Relaxed structures: GaP/AlAs0.75P0.25 on GaP(001)

Each layer is strained to the substrate's lattice, and an alloy is one quasirandom cell.

A superlattice of the two layers (Al24As18Ga24P30), relaxed in r2SCAN:
96
Lattice="7.6863 0 0 0 7.6863 0 0 0 33.6595" pbc="T T T"
Ga 3.853 7.648 0.647
Ga 0.002 3.847 0.7
Ga 3.842 3.882 0.663
Ga 7.678 7.683 0.685
P 1.931 3.851 2.039
P 5.756 3.851 2.038
P 1.931 7.678 2.02
P 5.756 7.678 2.035
Ga 1.933 1.918 3.385
Ga 5.754 1.921 3.389
Ga 1.924 5.769 3.4
Ga 5.763 5.765 3.405
P 0.001 1.92 4.741
P 3.842 1.92 4.76
P 0.001 5.766 4.759
P 3.842 5.766 4.763
Ga 0 0.004 6.114
Ga 3.843 0.001 6.121
Ga 0.001 3.84 6.112
Ga 3.842 3.842 6.12
P 1.92 0.001 7.478
P 5.767 0.001 7.477
P 1.92 3.842 7.477
P 5.767 3.842 7.477
Ga 1.921 1.921 8.838
Ga 5.765 1.921 8.839
Ga 1.921 5.765 8.837
Ga 5.766 5.766 8.838
P 0.001 1.92 10.199
P 3.842 1.92 10.199
P 0.001 5.766 10.199
P 3.842 5.766 10.199
Ga 0.003 0 11.562
Ga 3.84 0.001 11.564
Ga 0 3.843 11.555
Ga 3.844 3.842 11.557
P 1.92 0.001 12.933
P 5.766 0.002 12.918
P 1.92 3.841 12.914
P 5.766 3.842 12.915
Ga 1.917 1.932 14.289
Ga 5.769 1.923 14.28
Ga 1.921 5.754 14.282
Ga 5.765 5.764 14.273
P 3.848 1.932 15.646
P 3.848 5.755 15.643
P 7.681 5.755 15.646
P 7.682 1.932 15.665
Al 3.84 -0.001 16.988
Al 3.878 3.844 17.027
Al 7.65 3.854 17.042
Al 0.003 7.676 17.003
P 5.757 3.855 18.448
As 5.757 7.675 18.45
As 1.929 3.855 18.468
As 1.929 7.674 18.469
Al 5.762 1.963 19.847
Al 1.923 1.922 19.914
Al 5.724 5.724 19.889
Al 1.965 5.763 19.956
As 3.867 1.927 21.346
As 7.661 1.927 21.344
P 3.869 5.758 21.348
As 7.663 5.759 21.344
Al 7.642 3.844 22.811
Al 3.887 3.882 22.774
Al 3.892 7.646 22.766
Al 7.637 7.685 22.804
As 1.931 3.848 24.207
P 5.755 3.849 24.21
As 1.931 7.681 24.208
P 5.755 7.681 24.21
Al 5.758 1.922 25.584
Al 5.764 5.764 25.59
Al 1.927 1.928 25.67
Al 1.922 5.759 25.677
As 3.87 1.931 27.098
As 7.659 1.931 27.099
As 3.87 5.755 27.098
As 7.658 5.755 27.096
Al 3.856 0 28.543
Al 3.894 3.843 28.581
Al 7.634 3.851 28.588
Al 7.674 7.68 28.55
As 1.926 3.854 29.998
P 5.758 3.854 30.019
As 1.927 7.675 30
As 5.759 7.676 30.024
Al 1.921 1.923 31.446
Al 5.764 1.964 31.42
Al 5.72 5.723 31.464
Al 1.968 5.762 31.49
As 3.85 1.929 32.89
As 7.679 1.93 32.894
P 3.851 5.756 32.898
As 7.681 5.757 32.888
